Relaxed structures: I41/amd Sn(110) on P4/mmm TiAlN2(001) [rock salt (100)]

5 cells of Sn(110) on 8 of TiAlN2(001), with [1-10] along [1-10]; the film is strained by +3.8% and +0.2% in the plane and −1.1% along its normal. The learned potential PET-MAD placed the film on the substrate, for up to three pairs of terminations. DFT then relaxed up to 6 Å on each side of the interface, with the rest of the substrate held and the rest of the film rigid, and the same atoms of each slab alone.

The interface (Al24N48Sn30Ti24), relaxed in r2SCAN+rVV10:
126
Lattice="-5.8468 5.8468 0 -2.9234 -8.7701 0 0 0 38.4" pbc="T T F"
N -4.39 -4.385 7.539
N -1.466 -4.385 7.539
N -7.313 -1.461 7.539
N -4.39 -1.461 7.539
N -1.466 -1.461 7.539
N -4.39 1.462 7.539
N -1.466 1.462 7.539
N -4.39 4.386 7.539
Al -2.924 -8.768 7.626
Al -5.847 -5.844 7.626
Al -2.924 -5.844 7.626
Al -5.847 -2.921 7.626
Al -2.924 -2.921 7.626
Al -5.847 0.003 7.626
Al -2.924 0.003 7.626
Al -5.847 2.926 7.626
N -2.924 -5.847 9.704
Ti -4.386 -4.385 9.698
Ti -1.462 -4.385 9.698
N -5.847 -2.924 9.704
N -2.924 -2.924 9.704
Ti -7.309 -1.462 9.698
Ti -4.386 -1.462 9.698
Ti -1.462 -1.462 9.698
N -5.847 0 9.704
N -2.924 0 9.704
N -0.001 0 9.704
Ti -4.386 1.462 9.698
Ti -1.462 1.462 9.698
N -5.847 2.923 9.704
N -2.924 2.923 9.704
Ti -4.386 4.385 9.698
Al -2.923 -5.847 11.782
N -4.385 -4.385 11.782
N -1.462 -4.385 11.782
Al -5.847 -2.923 11.782
Al -2.923 -2.923 11.782
N -7.308 -1.462 11.782
N -4.385 -1.462 11.782
N -1.462 -1.462 11.782
Al -5.847 0 11.782
Al -2.923 0 11.782
Al 0 0 11.782
N -4.385 1.462 11.782
N -1.462 1.462 11.782
Al -5.847 2.923 11.782
Al -2.923 2.923 11.782
N -4.385 4.385 11.782
N -2.923 -8.769 13.859
N -2.923 -5.846 13.86
Ti -7.309 -4.382 13.883
Ti -4.386 -4.386 13.884
Ti -1.462 -4.384 13.881
N -5.847 -2.924 13.86
N -2.924 -2.923 13.86
Ti -7.305 -1.46 13.885
Ti -4.386 -1.46 13.889
Ti -1.461 -1.459 13.881
N -5.847 0.002 13.855
N -2.921 0 13.86
Ti -4.384 1.46 13.885
Ti -1.462 1.462 13.887
N -5.847 2.925 13.86
N -2.925 2.924 13.856
N -4.381 1.458 15.944
N -4.387 -7.303 15.97
Al -2.917 -5.84 16.006
N -4.39 -4.391 15.954
N -1.464 -4.38 15.963
Al -5.85 -2.931 16.006
Al -2.917 -2.922 15.988
N -7.299 -1.454 15.953
N -4.391 -1.457 15.969
N -1.461 -1.458 15.96
Al -5.851 0.009 15.991
Al -2.909 -0.011 16.008
Al -0.002 -0.001 15.992
Al -5.856 2.933 16.004
Al -2.928 2.928 15.989
N -4.39 4.389 15.967
N -2.924 -8.743 17.937
N -2.944 -2.914 17.926
N -2.908 -5.847 17.996
N -5.844 -2.937 18
N -5.839 0.012 17.963
N -2.91 -0.011 18.004
N -5.838 2.915 17.985
N -2.936 2.921 17.95
Ti -4.378 -4.399 18.144
Ti -1.46 -4.376 18.128
Ti -7.299 -1.464 18.131
Ti -4.386 -1.458 18.071
Ti -4.384 1.459 18.101
Ti -1.468 1.469 18.085
Ti -4.389 4.386 18.117
Ti -1.438 -1.474 18.209
Sn -2.31 -3.059 20.749
Sn -5.87 5.135 20.821
Sn -4.714 -5.196 20.933
Sn -6.676 -1.25 20.958
Sn -4.179 1.285 20.964
Sn -4.076 -1.349 22.525
Sn -1.721 0.972 22.663
Sn -2.349 -5.44 22.82
Sn -6.394 -3.719 22.846
Sn -5.866 2.749 22.815
Sn -3.704 -3.736 24.934
Sn -7.759 -1.975 24.942
Sn -1.371 -1.408 24.924
Sn -5.429 0.348 24.911
Sn -3.112 2.636 24.941
Sn -3.746 -6.419 26.91
Sn -1.407 -4.08 26.91
Sn -5.5 -2.326 26.91
Sn -3.161 0.012 26.91
Sn -4.915 4.105 26.91
Sn -2.889 -8.482 28.998
Sn -4.643 -4.389 28.998
Sn -2.304 -2.05 28.998
Sn -6.397 -0.296 28.998
Sn -4.058 2.042 28.998
Sn -2.585 -5.246 30.957
Sn -6.678 -3.492 30.957
Sn -4.339 -1.153 30.957
Sn -2 1.185 30.957
Sn -6.093 2.939 30.957

The strained slab of I41/amd Sn(110) alone (Sn30), relaxed in r2SCAN+rVV10:
30
Lattice="-5.8468 5.8468 0 -2.9234 -8.7701 0 0 0 24" pbc="T T F"
Sn -4.857 -5.384 6.926
Sn -2.516 -3.045 6.926
Sn -6.61 -1.292 6.925
Sn -4.27 1.05 6.924
Sn -6.025 5.142 6.926
Sn -2.366 -5.486 8.808
Sn -6.459 -3.731 8.809
Sn -4.12 -1.39 8.807
Sn -1.781 0.946 8.81
Sn -5.872 2.701 8.808
Sn -3.682 -3.776 11.011
Sn -7.775 -2.023 11.013
Sn -1.344 -1.439 11.013
Sn -5.436 0.316 11.012
Sn -3.098 2.654 11.013
Sn -3.75 -6.482 12.991
Sn -1.411 -4.143 12.991
Sn -5.504 -2.389 12.991
Sn -3.165 -0.051 12.991
Sn -4.919 4.042 12.991
Sn -2.893 -8.545 15.078
Sn -4.647 -4.452 15.078
Sn -2.308 -2.113 15.078
Sn -6.401 -0.359 15.078
Sn -4.062 1.98 15.078
Sn -2.589 -5.309 17.038
Sn -6.681 -3.555 17.038
Sn -4.343 -1.216 17.038
Sn -2.004 1.122 17.038
Sn -6.097 2.876 17.038

The interface (Al24N48Sn30Ti24), relaxed in r2SCAN+rVV10:
126
Lattice="-5.8468 5.8468 0 -2.9234 -8.7701 0 0 0 38.4" pbc="T T F"
N -2.929 -5.847 7.537
N -5.852 -2.924 7.537
N -2.929 -2.924 7.537
N -5.852 -0.001 7.537
N -2.928 0 7.537
N -0.005 0 7.537
N -5.852 2.923 7.537
N -2.929 2.923 7.537
Ti -4.39 -4.386 7.587
Ti -1.467 -4.386 7.587
Ti -7.314 -1.463 7.587
Ti -4.39 -1.463 7.587
Ti -1.467 -1.463 7.587
Ti -4.39 1.46 7.587
Ti -1.467 1.46 7.587
Ti -4.39 4.384 7.587
Al -2.923 -5.847 9.594
N -4.386 -4.385 9.594
N -1.463 -4.385 9.594
Al -5.846 -2.923 9.594
Al -2.923 -2.923 9.594
N -7.31 -1.462 9.594
N -4.386 -1.462 9.594
N -1.463 -1.462 9.594
Al -5.846 0 9.594
Al -2.923 0 9.594
Al 0 0 9.594
N -4.386 1.462 9.594
N -1.463 1.462 9.594
Al -5.846 2.924 9.594
Al -2.923 2.924 9.594
N -4.386 4.385 9.594
N -2.923 -5.847 11.673
Ti -4.385 -4.385 11.673
Ti -1.462 -4.385 11.673
N -5.847 -2.923 11.673
N -2.923 -2.923 11.673
Ti -7.308 -1.462 11.673
Ti -4.385 -1.462 11.673
Ti -1.462 -1.462 11.673
N -5.847 0 11.673
N -2.923 0 11.673
N 0 0 11.673
Ti -4.385 1.462 11.673
Ti -1.462 1.462 11.673
N -5.847 2.923 11.673
N -2.923 2.923 11.673
Ti -4.385 4.385 11.673
Al -2.925 -8.767 13.784
Al -5.84 -5.84 13.797
Al -2.928 -5.848 13.79
N -4.388 -4.383 13.762
Al -5.845 -2.918 13.79
Al -2.925 -2.92 13.785
N -7.309 -1.46 13.763
N -4.388 -1.458 13.759
N -1.459 -1.463 13.759
Al -5.853 -0.007 13.796
Al -2.921 -0.001 13.784
N -7.305 1.462 13.763
N -4.39 1.467 13.762
N -1.465 1.465 13.76
Al -5.851 2.929 13.8
N -4.384 4.383 13.764
N -2.931 -5.843 15.821
N -5.846 -2.916 15.828
N -2.921 -2.921 15.833
N -2.925 0.005 15.813
N -0.003 0.002 15.834
Ti -4.367 -7.321 15.93
N -5.843 -5.843 15.859
Ti -4.376 -4.365 15.934
Ti -1.497 -4.386 15.911
Ti -7.311 -4.347 15.915
Ti -7.325 -1.473 15.939
Ti -4.373 -1.475 15.932
Ti -1.478 -1.44 15.933
N -5.851 -0.002 15.859
Ti -4.368 1.447 15.886
N -5.849 2.926 15.852
Al -5.851 -5.841 17.944
Al -5.852 0.008 17.947
N -4.395 -4.361 17.984
N -1.45 -1.467 17.955
N -7.33 -1.446 17.983
N -4.381 -1.43 17.96
N -7.272 1.437 17.956
N -4.42 1.493 17.951
N -1.5 1.467 17.973
Al -5.839 2.919 17.952
N -4.354 4.349 17.958
Al -2.933 -5.85 18.242
Al -5.838 -2.915 18.221
Al -2.895 -2.908 18.222
Al -2.951 0.028 18.229
Al -0.017 -0.017 18.24
Sn -1.925 -3.276 20.931
Sn -5.441 4.944 20.919
Sn -3.7 -5.843 21.003
Sn -5.769 -2.059 20.967
Sn -3.389 0.343 20.968
Sn -3.507 3.048 22.421
Sn -5.934 0.707 22.544
Sn -8.079 -1.6 22.926
Sn -4.176 -3.46 22.953
Sn -1.839 -1.019 22.988
Sn -6.88 -3.357 25.035
Sn -4.516 -0.919 24.987
Sn -2.197 1.444 24.957
Sn -6.252 3.068 24.976
Sn -2.766 -5.063 25.066
Sn -5.056 -4.78 26.976
Sn -2.717 -2.441 26.976
Sn -6.81 -0.687 26.976
Sn -0.378 -0.102 26.976
Sn -4.471 1.652 26.976
Sn -4.199 -6.842 29.064
Sn -1.86 -4.503 29.064
Sn -5.953 -2.749 29.064
Sn -3.614 -0.411 29.064
Sn -5.368 3.682 29.064
Sn -3.895 -3.606 31.024
Sn -7.988 -1.852 31.024
Sn -1.556 -1.268 31.024
Sn -5.649 0.486 31.024
Sn -3.31 2.825 31.024
